Relaxed point defects in Y12Si24N43 (Cmm2)

Each is one defect in a periodic cell, named by the atoms that it adds and removes. Nearby atoms may have rearranged, and its site needn't be the most stable one. Unless it was free, the lattice is the bulk crystal's, which may come from another functional.

One N vacancy (N42Si24Y12), relaxed in r2SCAN:
78
Lattice="0 0 9.6886 7.0402 6.8775 0 -7.0402 6.8775 0" pbc="T T T"
Y -3.48 10.342 0.008
Y -4.368 6.8 0.056
Y 4.342 6.888 0.081
Y -0.016 9.468 0.13
Y -0.027 4.198 0.188
Si 0.041 1.131 0.268
Si -1.644 6.859 0.315
Si 1.634 6.871 0.346
Si -0.146 12.34 0.265
N -0.007 6.898 0.549
N -1.272 2.124 0.992
N -2.457 5.464 0.961
N 2.474 5.508 1.01
N -2.49 8.231 0.957
N 2.48 8.263 0.973
N -1.425 11.368 0.982
N 1.315 11.609 0.954
Si 1.483 2.636 2.576
Si -1.446 2.444 2.688
Si -2.585 5.399 2.679
Si 2.589 5.446 2.73
Si -2.612 8.35 2.671
Si 2.6 8.368 2.689
Si -1.51 11.257 2.705
Si 1.468 11.317 2.657
N -1.643 4.091 3.213
N -4.239 8.552 3.209
N 1.651 9.682 3.201
N -4.205 5.248 3.271
N 4.213 5.273 3.304
N 4.213 8.523 3.3
N -1.675 9.637 3.267
N 1.672 4.184 3.39
N 0.043 2.05 3.489
N -2.129 6.881 3.482
N 2.1 6.919 3.505
N -0.016 11.743 3.477
Y -3.521 3.447 4.819
Y 3.486 3.451 4.832
Y 0.01 9.387 4.848
Y -0.023 4.372 4.908
Y -4.476 6.924 4.869
Y 4.46 6.894 4.974
Si 0.024 1.638 5.186
Si -1.685 6.881 5.173
Si 1.653 6.887 5.19
Si -0.006 12.122 5.186
N -0.017 6.911 5.339
N -7.019 6.878 5.399
N -1.389 2.414 5.826
N -2.444 5.462 5.809
N -2.546 8.231 5.831
N 2.461 8.276 5.832
N -1.413 11.329 5.805
N 1.372 11.284 5.815
N 1.407 2.432 5.855
N 2.458 5.511 5.86
Si -2.553 5.369 7.529
Si -1.504 11.228 7.522
Si 1.479 11.222 7.537
Si -1.482 2.478 7.554
Si 1.486 2.486 7.583
Si 2.547 5.383 7.573
Si -2.591 8.339 7.554
Si 2.556 8.346 7.551
N -4.181 5.182 8.087
N 4.179 5.193 8.121
N 4.182 8.52 8.111
N -1.63 9.621 8.141
N -1.636 4.08 8.177
N 1.621 4.092 8.223
N -4.195 8.537 8.181
N 1.637 9.632 8.19
N 0.003 1.896 8.328
N -2.096 6.852 8.317
N 2.087 6.869 8.348
N -0.015 11.786 8.288
Y 3.513 10.296 9.653
